Relaxed structures from a DFT study of perovskite SrTiO3 with 1 La for Sr and 1 Al for Ti in 4 formula units; lowest arrangement found, (001) film clamped to the lattice of SrMoO3

They can include metastable forms, forms that only their symmetry keeps from distorting, and reference structures, such as a clean host or a free molecule. Many lattices were held, and may come from another functional. Learned potentials proposed many of the starting structures, and made any amorphous part.

A crystal, started in the perovskite structure (1 Al, 1 La, 12 O, 3 Sr and 3 Ti atoms), loosely relaxed in PBEsol while clamped as a (001) film:
20
Lattice="3.9511 3.9511 0 3.9511 -3.9511 0 0.0057 -0.012 -7.6014" pbc="T T T"
O 5.726 -2.159 -7.575
O 6.029 -0.052 -5.789
O 3.954 1.826 -5.833
Ti 5.85 -1.919 -5.688
Ti 5.845 2.01 -5.708
O 1.91 -0.043 -5.521
O 3.963 -1.861 -5.444
O 5.707 1.768 -3.767
O 2.193 2.022 -3.791
Sr 7.851 0.022 -3.746
La 3.868 0.074 -3.71
O 3.927 -1.953 -2.095
O 1.989 -0.036 -2.047
Ti 5.886 -1.951 -1.874
Al 5.888 1.974 -1.888
O 5.878 -0.02 -1.801
O 3.932 1.944 -1.743
Sr 7.86 -0.008 -0.054
O 2.129 -1.892 0
Sr 3.883 0.001 -0.028

A crystal, started in the perovskite structure (1 Al, 1 La, 12 O, 3 Sr and 3 Ti atoms), relaxed in r2SCAN+rVV10 while clamped as a (001) film:
20
Lattice="3.961 3.961 0 3.961 -3.961 0 0.0053 -0.0026 -7.6077" pbc="T T T"
O 2.179 2.159 -7.602
O 4.047 -2.029 -5.793
O 2.118 0 -5.84
Ti 1.984 -1.906 -5.732
Ti 5.929 -1.908 -5.712
O 4.039 2.009 -5.565
O 5.911 -0.01 -5.499
Sr 3.988 -3.92 -3.765
O 2.195 -1.784 -3.785
O 1.977 1.795 -3.812
La 3.94 0.062 -3.729
O 5.96 0.026 -2.091
O 4.037 1.966 -2.046
Al 2.02 -1.946 -1.906
Ti 5.961 -1.946 -1.892
O 4.018 -1.933 -1.837
O 2.05 0.014 -1.784
Sr 0.042 0.04 -0.067
Sr 3.998 0.062 -0.041
O 5.915 1.846 -0.023

A crystal, started in the perovskite structure (1 Al, 1 La, 12 O, 3 Sr and 3 Ti atoms), relaxed in LDA while clamped as a (001) film:
20
Lattice="3.9191 3.9191 0 3.9191 -3.9191 0 0.0081 -0.0037 -7.529" pbc="T T T"
O 6.066 -1.724 -7.522
O 2.081 0.006 -5.831
O 3.994 -2.002 -5.722
Ti 1.979 -1.896 -5.674
Ti 5.886 -1.899 -5.651
O 3.983 1.981 -5.509
O 5.842 -0.004 -5.39
O 1.965 1.723 -3.772
Sr 3.953 -3.883 -3.729
O 2.161 -1.711 -3.749
La 3.909 0.058 -3.697
O 5.886 0.026 -2.118
O 3.989 1.953 -2.019
Al 2.005 -1.928 -1.887
Ti 5.908 -1.932 -1.874
O 3.972 -1.916 -1.826
O 2.031 0.019 -1.718
Sr 0.051 0.043 -0.064
Sr 3.969 0.05 -0.039
O 5.855 1.779 -0.02
